Relaxed structures from a DFT study of an O vacancy in amorphous Ga2O3

They can include metastable forms and reference structures, such as a clean host or a free molecule. Learned potentials proposed many of the starting structures, and made any amorphous part.

A periodic cell (Ga72O107, charge +2), relaxed in HSE06:
179
Lattice="12.9476 0 0 0 12.9476 0 0 0 12.9476" pbc="T T T"
O 0.15 8.568 0.033
Ga 2.107 1.072 0.106
O 11.969 6.029 0.202
O 10.46 0.513 0.329
O 2.648 7.029 0.301
Ga 2.017 8.751 0.345
Ga 9.131 4.911 0.406
O 6.024 11.622 0.403
Ga 6.395 6.037 0.492
O 4.275 9.667 0.537
Ga 12.267 10.237 0.496
O 0.337 1.049 0.629
O 10.37 3.667 0.898
Ga 6.217 9.743 0.88
O 7.442 4.585 1.049
O 8.164 9.665 0.995
O 0.265 3.707 1.088
O 3.617 3.86 1.091
Ga 3.252 11.087 1.177
Ga 6.759 2.844 1.333
Ga 10.074 1.918 1.42
Ga 3.543 5.716 1.445
O 9.412 6.441 1.363
O 5.49 1.407 1.48
Ga 11.208 6.908 1.649
O 6.707 7.503 1.558
O 10.497 8.629 1.685
O 1.923 9.935 1.791
O 2.584 1.526 1.86
O 8.256 1.848 1.947
Ga 8.537 8.03 1.918
Ga 5.605 12.593 1.936
Ga 4.123 2.522 2.242
Ga 0.205 1.896 2.299
O 12.027 10.792 2.261
Ga 0.468 4.788 2.56
O 3.9 12.117 2.575
O 11.307 1.668 2.735
O 2.145 5.554 2.68
O 4.941 6.037 2.718
O 5.984 9.751 2.72
O 5.841 3.417 2.905
O 12.244 6.199 2.997
Ga 5.394 7.959 3.019
O 3.548 8.092 3.084
Ga 10.655 9.805 3.12
O 6.958 12.271 3.126
O 0.865 0.39 3.301
Ga 2.74 0.457 3.521
Ga 7.827 0.879 3.495
O 0.391 3.272 3.619
Ga 12.932 11.768 3.592
O 8.268 8.508 3.708
Ga 2.365 9.417 3.712
O 9.28 10.911 3.71
Ga 6.071 5.017 3.756
Ga 7.415 10.393 3.798
O 3.88 1.99 3.988
Ga 2.665 6.707 4.008
O 7.694 5.676 4.274
O 1.329 7.942 4.258
O 11.374 8.588 4.265
O 1.399 10.847 4.333
Ga 10.664 2.066 4.433
O 10.062 3.769 4.352
O 9.358 0.752 4.525
Ga 12.686 7.161 4.607
O 5.76 7.667 4.825
O 6.944 1.78 4.888
O 11.663 12.003 4.871
Ga 5.27 2.566 5.062
Ga 7.661 7.402 5.09
Ga 9.072 4.875 5.302
O 3.501 9.801 5.306
Ga 9.83 11.797 5.308
O 2.779 0.062 5.392
Ga 0.057 3.391 5.435
O 5.475 4.426 5.436
O 0.452 5.39 5.437
O 6.571 10.214 5.446
O 3.119 5.876 5.522
O 12.024 1.684 5.649
O 9.55 6.754 5.763
Ga 10.58 8.365 5.93
Ga 2.362 11.232 5.938
Ga 5.054 9.024 6.046
O 8.059 12.324 6.089
Ga 8.172 1.181 6.238
O 1.708 3.092 6.256
O 9.96 10.026 6.281
O 12.118 7.456 6.384
Ga 2.651 1.526 6.535
Ga 12.206 12.912 6.52
O 4.454 2 6.642
Ga 4.641 5.67 6.559
Ga 1.94 4.961 6.676
O 9.505 2.272 6.838
O 11.85 3.971 6.813
O 7.47 7.549 6.935
O 0.734 11.904 6.901
Ga 6.798 11.322 6.968
O 8.39 4.762 7.052
O 10.513 12.425 7.147
Ga 12.2 5.78 7.173
O 4.676 7.378 7.275
O 7.186 1.872 7.717
Ga 11.134 2.529 7.687
O 3.525 4.707 7.733
Ga 9.016 6.484 7.726
O 5.596 9.892 7.703
O 3.009 11.024 7.753
Ga 9.927 10.866 7.944
Ga 5.472 1.385 8.014
O 5.603 12.496 7.967
Ga 8.411 3.257 8.149
O 0.869 5.658 8.096
Ga 7.577 8.931 8.142
O 2.15 0.951 8.244
O 12.378 1.361 8.306
O 10.792 5.96 8.326
O 9.447 8.342 8.324
O 8.082 10.706 8.278
Ga 1.688 12.071 8.502
Ga 4.552 11.151 8.768
Ga 5.104 7.225 9.048
O 10.058 3.197 9.137
Ga 3.552 3.817 9.302
O 5.588 5.481 9.28
Ga 0.87 1.763 9.389
O 4.553 2.217 9.444
O 10.915 10.324 9.439
O 1.66 3.442 9.528
O 6.641 8.145 9.504
O 8.653 6.097 9.559
O 7.421 3.453 9.845
Ga 0.78 5.055 9.833
O 0.704 11.285 9.823
Ga 10.284 8.653 9.912
Ga 10.509 5.681 10.136
O 3.209 12.281 10.077
Ga 7.149 5.252 10.163
O 5.241 10.731 10.502
O 4.099 7.731 10.56
Ga 4.033 0.849 10.675
O 11.31 7.381 10.689
Ga 11.958 11.27 10.685
O 12.16 4.876 10.773
O 11.083 12.896 10.815
O 5.93 0.544 10.92
Ga 9.968 2.923 10.925
O 0.914 0.934 11.036
Ga 6.896 2.144 11.034
O 3.514 4.634 10.964
O 1.354 6.439 10.968
Ga 7.337 7.958 11.157
O 8.934 8.797 11.187
Ga 1.849 11.427 11.338
O 8.662 1.663 11.415
Ga 3.21 6.424 11.54
Ga 6.384 11.796 11.538
O 9.617 4.658 11.556
Ga 4.404 9.36 11.552
O 11.571 2.563 11.72
O 2.505 9.679 11.689
O 8.264 11.646 11.672
Ga 9.514 0.047 11.801
O 7.252 6.238 11.794
Ga 12.751 7.082 11.831
O 3.401 1.942 11.993
Ga 12.249 0.854 12.07
O 6.212 8.98 12.13
Ga 4.272 3.632 12.338
O 10.845 10.428 12.26
O 0.155 11.411 12.267
O 6.068 3.072 12.386
Ga 9.088 10.112 12.459
Ga 11.966 4.118 12.737
O 4.722 5.734 12.848
O 2.753 12.272 12.8

A periodic cell (Ga72O107), relaxed in r2SCAN:
179
Lattice="12.9476 0 0 0 12.9476 0 0 0 12.9476" pbc="T T T"
Ga 2.112 1.081 0.054
O 10.44 0.446 0.34
O 12.085 6.013 0.285
O 2.37 7.034 0.338
Ga 1.985 8.812 0.26
Ga 12.247 10.252 0.402
O 6.005 11.637 0.374
Ga 9.085 4.851 0.469
O 4.303 9.647 0.463
O 0.373 0.889 0.71
Ga 6.294 5.954 0.67
Ga 6.255 9.731 0.843
Ga 6.956 2.575 0.921
O 0.16 3.629 0.993
O 10.34 3.619 1.04
O 8.223 9.743 0.99
O 3.758 4.047 1.097
O 7.378 4.451 1.073
Ga 3.317 11.08 1.128
O 5.485 1.48 1.381
O 6.772 7.61 1.446
Ga 10.04 1.858 1.46
O 9.386 6.381 1.488
Ga 3.506 6.1 1.626
Ga 11.181 6.856 1.628
O 10.508 8.61 1.675
O 2.595 1.63 1.792
O 1.966 9.939 1.756
Ga 8.569 8.056 1.885
Ga 5.648 12.666 1.874
O 8.322 1.94 2.204
Ga 4.168 2.651 2.237
O 12.034 10.812 2.158
Ga 0.226 1.901 2.251
Ga 0.511 4.803 2.351
O 5.276 5.962 2.535
O 3.938 12.157 2.508
O 3.651 7.915 2.726
O 5.981 9.777 2.693
O 11.352 1.584 2.759
O 2.189 5.46 2.832
O 12.291 6.216 3.003
Ga 5.47 7.931 2.957
Ga 10.63 9.892 3.025
O 6.937 12.322 3.145
O 5.804 3.269 3.153
O 0.914 0.363 3.341
Ga 2.789 0.479 3.444
O 0.4 3.31 3.537
Ga 0.113 11.664 3.48
Ga 7.815 0.92 3.61
Ga 2.524 9.168 3.585
O 8.29 8.515 3.7
O 9.251 10.949 3.668
Ga 6.143 4.931 3.781
Ga 7.389 10.414 3.763
O 3.783 1.992 3.977
O 11.432 8.759 4.23
O 7.758 5.627 4.29
O 1.519 7.76 4.323
O 1.42 10.604 4.25
Ga 10.745 2.029 4.438
Ga 12.714 7.417 4.383
O 10.206 3.749 4.473
O 9.408 0.747 4.627
Ga 2.465 6.133 4.604
O 11.664 11.915 4.68
O 5.796 7.649 4.778
O 6.958 1.745 5.032
Ga 5.27 2.603 4.977
Ga 7.687 7.376 5.076
O 3.585 9.68 5.183
Ga 0.322 3.489 5.319
Ga 9.122 4.856 5.321
Ga 9.806 11.779 5.285
O 2.854 12.849 5.326
O 6.588 10.217 5.436
O 5.397 4.488 5.456
O 1.112 5.231 5.607
O 9.56 6.771 5.734
O 12.047 1.639 5.813
Ga 2.414 11.079 5.809
Ga 10.584 8.329 5.857
Ga 5.115 8.977 6.034
O 8.104 12.305 6.145
Ga 4.278 5.831 6.18
O 12.175 7.358 6.173
O 9.955 9.978 6.245
Ga 8.23 1.176 6.332
O 1.727 2.828 6.329
Ga 12.229 12.718 6.264
Ga 2.74 1.313 6.517
O 4.483 1.938 6.586
O 12.086 4.086 6.67
O 0.722 11.748 6.772
O 7.458 7.537 6.929
O 9.582 2.234 6.987
Ga 6.805 11.305 6.974
O 8.468 4.745 7.066
O 10.613 12.331 7.101
Ga 12.262 5.876 7.243
O 4.61 7.388 7.221
Ga 1.828 4.397 7.368
Ga 11.299 2.639 7.467
O 3.585 4.795 7.697
O 5.607 9.87 7.707
O 3.009 10.97 7.678
O 7.253 1.902 7.762
Ga 9.002 6.471 7.768
Ga 9.934 10.792 7.931
O 5.595 12.501 7.903
Ga 5.544 1.412 7.975
O 1.943 0.853 8.173
O 0.849 5.744 8.244
Ga 7.56 8.905 8.173
Ga 8.529 3.277 8.259
O 10.815 6.02 8.306
O 9.425 8.312 8.349
O 8.09 10.676 8.284
Ga 1.627 11.972 8.396
O 12.14 1.683 8.822
Ga 4.528 11.198 8.751
Ga 5.072 7.215 8.99
O 10.256 3.499 9.113
O 1.626 3.494 9.224
O 4.577 2.299 9.337
Ga 4.221 4.15 9.312
O 5.59 5.446 9.388
O 10.935 10.24 9.401
Ga 0.95 1.783 9.501
O 6.653 8.019 9.506
O 8.664 5.999 9.595
O 7.45 3.468 9.819
O 0.683 11.298 9.786
Ga 10.314 8.536 9.942
Ga 0.863 5.042 9.969
O 3.254 12.356 9.996
Ga 10.706 1.952 10.131
Ga 10.507 5.353 10.087
O 8.948 1.286 10.31
Ga 7.196 5.182 10.336
O 5.241 10.747 10.444
O 4.083 7.74 10.519
Ga 4.126 0.932 10.613
O 11.376 7.28 10.646
Ga 11.902 11.263 10.638
O 5.971 0.557 10.804
O 12.241 4.77 10.808
O 11.111 12.918 10.819
Ga 7.196 2.067 11.004
O 3.466 4.666 10.961
O 1.382 6.49 10.986
O 1.014 0.905 11.124
Ga 7.334 7.891 11.203
O 8.936 8.745 11.19
Ga 1.857 11.535 11.285
Ga 4.423 9.379 11.492
Ga 6.385 11.827 11.497
Ga 3.213 6.47 11.637
O 2.504 9.753 11.619
O 8.249 11.67 11.634
O 11.579 2.386 11.704
O 9.903 4.795 11.788
Ga 9.263 0.3 11.867
O 3.4 1.959 11.943
O 7.211 6.193 11.902
Ga 12.745 7.059 11.852
O 6.281 9.09 12.042
O 6.007 3.228 12.1
Ga 12.224 0.685 12.222
O 10.847 10.382 12.158
O 0.125 11.497 12.226
Ga 4.229 3.613 12.335
Ga 9.063 10.162 12.375
O 7.965 1.584 12.623
Ga 11.691 4.065 12.604
O 2.788 12.281 12.773
O 4.62 6.161 12.939
O 0.125 8.635 12.903

A periodic cell (Ga72O107), relaxed in HSE06:
179
Lattice="12.9476 0 0 0 12.9476 0 0 0 12.9476" pbc="T T T"
Ga 2.122 1.079 0.062
O 10.446 0.469 0.33
O 12.076 6.026 0.282
O 2.412 7.046 0.332
Ga 1.987 8.811 0.259
Ga 12.255 10.252 0.395
O 6.018 11.644 0.373
Ga 9.085 4.856 0.469
O 4.316 9.666 0.458
O 0.378 0.922 0.694
Ga 6.3 5.954 0.662
Ga 6.261 9.742 0.837
Ga 6.959 2.571 0.91
O 0.141 3.642 1.006
O 10.331 3.619 1.028
O 8.224 9.728 0.975
O 3.747 4.03 1.111
O 7.376 4.449 1.051
Ga 3.316 11.081 1.124
O 5.504 1.479 1.404
O 6.769 7.599 1.449
Ga 10.035 1.864 1.459
O 9.382 6.38 1.491
Ga 3.512 6.079 1.625
Ga 11.172 6.852 1.631
O 10.498 8.599 1.691
O 2.614 1.614 1.793
O 1.979 9.932 1.753
Ga 8.562 8.053 1.89
Ga 5.653 12.661 1.877
O 8.319 1.931 2.199
Ga 4.178 2.639 2.244
O 12.039 10.798 2.155
Ga 0.209 1.901 2.251
Ga 0.507 4.801 2.363
O 5.267 5.966 2.539
O 3.943 12.156 2.5
O 3.653 7.922 2.734
O 5.997 9.771 2.685
O 11.343 1.599 2.761
O 2.181 5.47 2.831
O 12.291 6.218 3
Ga 5.468 7.935 2.956
Ga 10.634 9.888 3.026
O 6.944 12.32 3.143
O 5.793 3.278 3.17
O 0.915 0.351 3.312
Ga 2.788 0.476 3.437
O 0.398 3.305 3.543
Ga 0.114 11.656 3.476
Ga 7.815 0.919 3.609
Ga 2.526 9.164 3.592
O 8.282 8.509 3.701
O 9.252 10.933 3.679
Ga 6.121 4.939 3.794
Ga 7.388 10.411 3.768
O 3.789 1.979 3.978
O 11.435 8.754 4.229
O 1.423 10.603 4.246
O 7.738 5.626 4.306
O 1.516 7.758 4.324
Ga 10.738 2.027 4.443
Ga 12.714 7.417 4.377
O 10.191 3.741 4.496
O 9.404 0.744 4.627
Ga 2.465 6.136 4.604
O 11.665 11.912 4.672
O 5.796 7.664 4.777
O 6.954 1.736 5.029
Ga 5.268 2.599 4.979
Ga 7.679 7.377 5.077
O 3.578 9.683 5.193
Ga 0.336 3.493 5.322
Ga 9.11 4.861 5.322
Ga 9.804 11.774 5.288
O 2.831 12.852 5.322
O 6.583 10.225 5.436
O 5.381 4.485 5.463
O 1.126 5.221 5.614
O 9.557 6.77 5.731
O 12.037 1.628 5.814
Ga 10.586 8.32 5.848
Ga 2.41 11.082 5.809
Ga 5.111 8.984 6.037
Ga 4.273 5.83 6.197
O 12.169 7.339 6.16
O 9.972 9.966 6.248
O 8.109 12.307 6.153
Ga 8.225 1.176 6.331
O 1.724 2.823 6.341
Ga 12.225 12.708 6.256
Ga 2.735 1.308 6.519
O 4.481 1.92 6.584
O 12.095 4.079 6.669
O 0.719 11.748 6.77
O 7.47 7.54 6.927
O 9.576 2.226 6.998
Ga 6.808 11.304 6.976
O 8.472 4.746 7.068
O 10.617 12.313 7.091
Ga 12.261 5.87 7.243
O 4.617 7.387 7.229
Ga 1.826 4.394 7.377
Ga 11.294 2.635 7.455
O 3.581 4.793 7.71
O 5.605 9.877 7.704
O 3.011 10.984 7.679
O 7.246 1.913 7.754
Ga 9.009 6.47 7.765
Ga 9.94 10.78 7.927
O 5.605 12.502 7.909
Ga 5.544 1.409 7.973
O 1.931 0.847 8.172
O 0.844 5.743 8.244
Ga 7.569 8.898 8.173
Ga 8.526 3.28 8.259
O 10.816 6.019 8.303
O 8.097 10.665 8.269
O 9.428 8.31 8.355
Ga 1.622 11.968 8.393
O 12.127 1.694 8.82
Ga 4.532 11.205 8.752
Ga 5.075 7.219 8.995
O 10.248 3.506 9.11
O 1.601 3.497 9.223
O 4.579 2.298 9.333
Ga 4.232 4.15 9.316
O 5.591 5.45 9.391
O 10.935 10.246 9.405
Ga 0.938 1.784 9.492
O 6.656 8.021 9.504
O 8.668 5.999 9.588
O 7.451 3.471 9.825
O 0.688 11.299 9.787
Ga 10.318 8.543 9.942
Ga 0.853 5.047 9.967
O 3.262 12.364 10.002
Ga 10.701 1.967 10.127
Ga 10.505 5.353 10.084
O 8.954 1.293 10.314
Ga 7.2 5.19 10.325
O 5.242 10.753 10.448
O 4.088 7.739 10.526
Ga 4.128 0.939 10.616
O 11.384 7.294 10.638
Ga 11.907 11.271 10.642
O 5.972 0.561 10.807
O 12.235 4.787 10.81
O 11.118 12.922 10.825
Ga 7.195 2.07 11.006
O 3.472 4.658 10.957
O 1.384 6.477 11
O 1.004 0.913 11.113
Ga 7.337 7.899 11.201
O 8.936 8.754 11.183
Ga 1.86 11.532 11.283
Ga 4.427 9.384 11.494
Ga 6.389 11.835 11.497
Ga 3.221 6.463 11.633
O 2.514 9.756 11.627
O 8.253 11.678 11.642
O 11.577 2.404 11.691
O 9.905 4.815 11.791
Ga 12.741 7.061 11.848
Ga 9.271 0.307 11.865
O 3.398 1.959 11.945
O 7.207 6.201 11.889
O 6.278 9.085 12.043
O 5.997 3.208 12.11
Ga 12.233 0.715 12.205
O 10.85 10.383 12.163
O 0.131 11.489 12.221
Ga 4.226 3.619 12.346
Ga 9.067 10.165 12.371
O 7.97 1.588 12.617
Ga 11.684 4.077 12.604
O 2.778 12.279 12.774
O 4.623 6.099 12.931
O 0.133 8.634 12.901

A periodic cell (Ga72O107), relaxed in r2SCAN:
179
Lattice="12.9476 0 0 0 12.9476 0 0 0 12.9476" pbc="T T T"
O 0.218 8.621 0.008
Ga 2.128 1.101 0.051
O 12.158 6.008 0.284
O 2.611 7.08 0.283
Ga 2.089 8.846 0.259
O 10.472 0.395 0.362
O 5.978 11.588 0.395
Ga 9.151 4.804 0.497
Ga 6.423 5.922 0.532
O 4.228 9.632 0.49
Ga 12.313 10.249 0.454
O 0.394 0.887 0.727
Ga 7.002 2.534 0.94
Ga 6.217 9.707 0.858
O 0.158 3.592 0.968
O 8.175 9.645 0.975
O 10.379 3.564 1.059
O 3.728 3.897 1.07
O 7.428 4.436 1.093
Ga 3.304 11.146 1.11
O 5.558 1.409 1.431
Ga 3.565 5.754 1.409
O 9.423 6.381 1.44
Ga 10.032 1.81 1.47
O 6.749 7.457 1.534
Ga 11.216 6.888 1.603
O 10.509 8.622 1.666
O 2.663 1.561 1.793
O 1.954 10.007 1.77
Ga 8.563 8.003 1.898
Ga 5.655 12.596 1.926
O 8.326 1.877 2.24
Ga 4.23 2.558 2.234
O 12.077 10.789 2.246
Ga 0.153 1.909 2.253
Ga 0.402 4.8 2.324
O 2.111 5.522 2.585
O 3.93 12.129 2.566
O 5.018 5.966 2.678
O 5.978 9.693 2.711
O 11.317 1.502 2.793
O 12.222 6.177 2.991
Ga 5.42 7.877 3.001
O 3.559 8.006 3.011
O 5.816 3.289 3.139
Ga 10.681 9.807 3.096
O 6.953 12.222 3.177
O 0.877 0.426 3.344
Ga 2.748 0.52 3.45
O 0.343 3.321 3.519
Ga 7.819 0.837 3.633
Ga 2.395 9.395 3.59
Ga 0.055 11.76 3.574
Ga 6.149 4.954 3.742
O 8.285 8.478 3.706
O 9.29 10.889 3.721
Ga 7.415 10.332 3.808
Ga 2.596 6.655 3.948
O 3.83 1.979 3.977
O 7.784 5.626 4.239
O 1.325 7.966 4.178
O 11.384 8.597 4.264
O 10.13 3.65 4.424
O 1.455 10.814 4.387
Ga 10.719 1.94 4.485
Ga 12.693 7.158 4.566
O 9.383 0.66 4.673
O 5.798 7.577 4.816
O 11.704 11.883 4.874
O 6.931 1.669 5.029
Ga 5.302 2.596 4.979
Ga 7.715 7.34 5.083
O 3.671 9.76 5.139
Ga 0.111 3.57 5.299
Ga 9.124 4.805 5.302
O 2.733 0.074 5.379
O 0.571 5.48 5.358
Ga 9.794 11.744 5.35
O 5.587 4.461 5.487
O 3.174 5.909 5.466
O 6.633 10.109 5.502
O 9.595 6.714 5.761
Ga 2.72 11.206 5.762
O 12.015 1.629 5.86
Ga 10.586 8.337 5.926
Ga 5.128 8.959 6.053
O 1.708 3.157 6.182
O 8.019 12.249 6.201
O 9.907 9.97 6.309
Ga 8.178 1.112 6.377
O 12.168 7.488 6.372
Ga 2.634 1.582 6.514
Ga 4.712 5.719 6.483
Ga 12.246 12.677 6.508
O 4.426 2.065 6.591
O 11.868 4.092 6.647
Ga 2.011 4.998 6.662
O 7.487 7.474 6.938
O 9.543 2.154 7.035
O 8.472 4.69 7.049
Ga 6.7 11.269 7.045
Ga 12.247 5.85 7.216
O 10.504 12.342 7.164
O 4.716 7.398 7.271
Ga 11.268 2.598 7.491
O 2.695 11.155 7.612
O 3.586 4.788 7.695
O 5.323 10.011 7.673
O 7.185 1.906 7.753
Ga 9.073 6.383 7.756
O 5.483 12.551 7.893
Ga 5.465 1.451 7.967
Ga 9.86 10.814 7.988
O 1.877 0.938 8.111
O 0.924 5.652 8.081
Ga 1.12 12.107 8.053
Ga 7.702 8.806 8.179
Ga 8.5 3.231 8.264
O 9.502 8.25 8.348
O 8.008 10.606 8.325
O 10.854 5.981 8.36
Ga 4.322 11.316 8.745
O 12.171 1.729 8.877
O 10.221 3.458 9.136
Ga 5.102 7.207 9.057
Ga 3.75 3.96 9.301
O 5.527 5.432 9.347
O 4.533 2.257 9.372
O 10.891 10.246 9.434
Ga 0.996 1.795 9.55
O 1.812 3.45 9.484
O 6.67 8.078 9.501
O 8.666 5.954 9.567
O 0.63 11.403 9.696
O 7.463 3.446 9.841
Ga 0.885 5.027 9.843
Ga 10.357 8.514 9.96
O 3.283 12.402 10.003
Ga 10.513 5.266 10.081
Ga 10.714 1.926 10.152
Ga 7.129 5.185 10.224
O 8.957 1.236 10.315
O 5.237 10.765 10.437
O 4.087 7.772 10.521
Ga 11.913 11.247 10.648
Ga 4.186 0.915 10.675
O 12.278 4.725 10.724
O 11.428 7.299 10.681
O 11.111 12.897 10.84
O 6.025 0.55 10.861
O 1.398 6.47 10.928
Ga 7.258 2.05 11.029
O 3.495 4.684 10.993
O 1.052 0.85 11.149
Ga 7.346 7.919 11.193
O 8.949 8.757 11.181
Ga 1.855 11.633 11.18
Ga 4.398 9.43 11.47
Ga 6.397 11.798 11.503
Ga 3.229 6.47 11.55
O 2.501 9.815 11.583
O 11.602 2.35 11.715
O 8.261 11.632 11.698
O 9.984 4.776 11.817
O 7.277 6.192 11.823
Ga 9.298 0.256 11.879
Ga 12.806 7.069 11.851
O 3.443 1.973 11.963
O 6.208 8.999 12.09
Ga 12.239 0.647 12.248
O 6.076 3.162 12.169
O 10.888 10.357 12.22
O 0.15 11.478 12.21
Ga 4.321 3.632 12.296
Ga 9.108 10.126 12.425
O 8.065 1.594 12.649
Ga 11.734 4.039 12.573
O 2.807 12.307 12.738
O 4.736 5.874 12.843

A periodic cell (Ga72O107), relaxed in HSE06:
179
Lattice="12.9476 0 0 0 12.9476 0 0 0 12.9476" pbc="T T T"
O 0.232 8.621 0.018
Ga 2.134 1.097 0.055
O 12.143 6.026 0.276
O 2.656 7.086 0.279
Ga 2.098 8.838 0.264
O 10.478 0.417 0.353
O 5.997 11.603 0.392
Ga 9.155 4.805 0.496
Ga 6.438 5.918 0.505
O 4.247 9.657 0.486
Ga 12.323 10.248 0.452
O 0.396 0.924 0.712
Ga 6.226 9.73 0.85
Ga 7.009 2.525 0.921
O 0.139 3.614 0.983
O 10.372 3.56 1.043
O 8.177 9.621 0.959
O 3.723 3.884 1.073
O 7.429 4.426 1.059
Ga 3.302 11.146 1.108
Ga 3.573 5.738 1.413
O 5.578 1.417 1.463
Ga 10.03 1.813 1.469
O 9.421 6.373 1.45
Ga 11.212 6.881 1.612
O 6.749 7.419 1.55
O 10.501 8.607 1.681
O 2.681 1.55 1.789
O 1.972 9.996 1.772
Ga 8.554 7.992 1.905
Ga 5.659 12.597 1.928
O 8.325 1.87 2.232
Ga 4.237 2.556 2.243
O 12.08 10.777 2.245
Ga 0.141 1.913 2.253
Ga 0.413 4.8 2.344
O 2.116 5.534 2.588
O 3.934 12.131 2.554
O 4.977 5.975 2.719
O 6.003 9.686 2.697
O 11.311 1.519 2.794
O 12.232 6.18 2.991
Ga 5.425 7.882 2.997
O 3.569 8.024 3.025
Ga 10.684 9.799 3.096
O 5.791 3.314 3.17
O 6.959 12.222 3.172
O 0.88 0.41 3.311
Ga 2.747 0.519 3.441
O 0.346 3.315 3.527
Ga 7.815 0.839 3.63
Ga 2.393 9.391 3.6
Ga 0.054 11.754 3.572
O 8.285 8.476 3.707
O 9.294 10.876 3.729
Ga 6.112 4.974 3.781
Ga 7.418 10.33 3.811
O 3.832 1.965 3.977
Ga 2.635 6.655 3.951
O 1.347 7.951 4.191
O 7.759 5.628 4.26
O 11.399 8.595 4.262
O 10.119 3.649 4.446
O 1.449 10.808 4.387
Ga 10.706 1.943 4.485
Ga 12.71 7.157 4.566
O 9.376 0.66 4.668
O 5.805 7.601 4.81
O 11.706 11.889 4.868
O 6.925 1.664 5.024
Ga 5.296 2.596 4.982
Ga 7.708 7.347 5.085
O 3.666 9.772 5.145
Ga 0.111 3.563 5.306
Ga 9.111 4.815 5.3
Ga 9.795 11.745 5.349
O 2.707 0.073 5.373
O 0.565 5.469 5.368
O 5.569 4.462 5.52
O 3.174 5.907 5.485
O 6.627 10.119 5.499
O 9.596 6.715 5.759
Ga 2.708 11.209 5.762
O 12.002 1.631 5.855
Ga 10.594 8.332 5.914
Ga 5.123 8.967 6.051
O 1.705 3.152 6.186
O 8.021 12.252 6.202
O 9.928 9.964 6.309
Ga 8.165 1.113 6.373
O 12.167 7.476 6.362
Ga 2.624 1.573 6.511
Ga 4.695 5.703 6.534
Ga 12.242 12.677 6.5
O 4.416 2.046 6.586
O 11.876 4.081 6.655
Ga 1.999 4.997 6.66
O 7.504 7.484 6.938
O 9.528 2.147 7.043
O 8.478 4.693 7.05
Ga 6.703 11.268 7.043
Ga 12.245 5.845 7.212
O 10.506 12.335 7.151
O 4.72 7.404 7.27
Ga 11.252 2.593 7.482
O 2.694 11.164 7.608
O 7.17 1.914 7.744
O 3.558 4.774 7.72
O 5.318 10.021 7.666
Ga 9.083 6.384 7.751
O 5.488 12.548 7.897
Ga 5.457 1.445 7.96
Ga 9.871 10.811 7.981
O 1.86 0.942 8.112
O 0.916 5.648 8.082
Ga 1.122 12.103 8.061
Ga 7.726 8.806 8.179
Ga 8.487 3.233 8.259
O 8.02 10.603 8.305
O 10.857 5.975 8.357
O 9.518 8.252 8.352
Ga 4.328 11.314 8.744
O 12.149 1.732 8.871
O 10.206 3.456 9.133
Ga 5.12 7.235 9.054
Ga 3.667 3.902 9.302
O 5.564 5.475 9.298
O 4.503 2.234 9.359
O 10.888 10.263 9.439
Ga 0.966 1.786 9.548
O 1.771 3.448 9.513
O 6.679 8.115 9.501
O 8.678 5.955 9.558
O 0.631 11.397 9.7
O 7.461 3.449 9.843
Ga 0.862 5.045 9.844
Ga 10.371 8.525 9.958
O 3.286 12.387 10.008
Ga 10.501 5.245 10.068
Ga 10.704 1.934 10.15
Ga 7.131 5.199 10.192
O 8.96 1.236 10.319
O 5.241 10.768 10.448
O 4.098 7.772 10.526
Ga 4.182 0.903 10.675
O 12.262 4.741 10.722
O 11.479 7.344 10.656
Ga 11.916 11.256 10.654
O 11.116 12.901 10.849
O 6.022 0.549 10.855
Ga 7.256 2.048 11.024
O 3.533 4.678 10.975
O 1.407 6.452 10.95
O 1.038 0.851 11.142
Ga 7.354 7.931 11.187
O 8.962 8.755 11.179
Ga 1.854 11.615 11.183
Ga 3.246 6.46 11.544
Ga 4.406 9.429 11.477
Ga 6.405 11.805 11.5
O 2.511 9.809 11.596
O 11.601 2.369 11.7
O 8.267 11.631 11.704
O 9.985 4.796 11.818
O 7.269 6.201 11.797
Ga 9.303 0.255 11.879
Ga 12.809 7.081 11.854
O 3.437 1.968 11.954
O 6.21 8.987 12.099
Ga 12.242 0.676 12.237
O 6.067 3.13 12.173
O 10.892 10.36 12.23
O 0.156 11.469 12.208
Ga 4.324 3.626 12.299
Ga 9.115 10.121 12.422
O 8.062 1.582 12.639
Ga 11.729 4.055 12.572
O 2.796 12.303 12.738
O 4.745 5.833 12.849
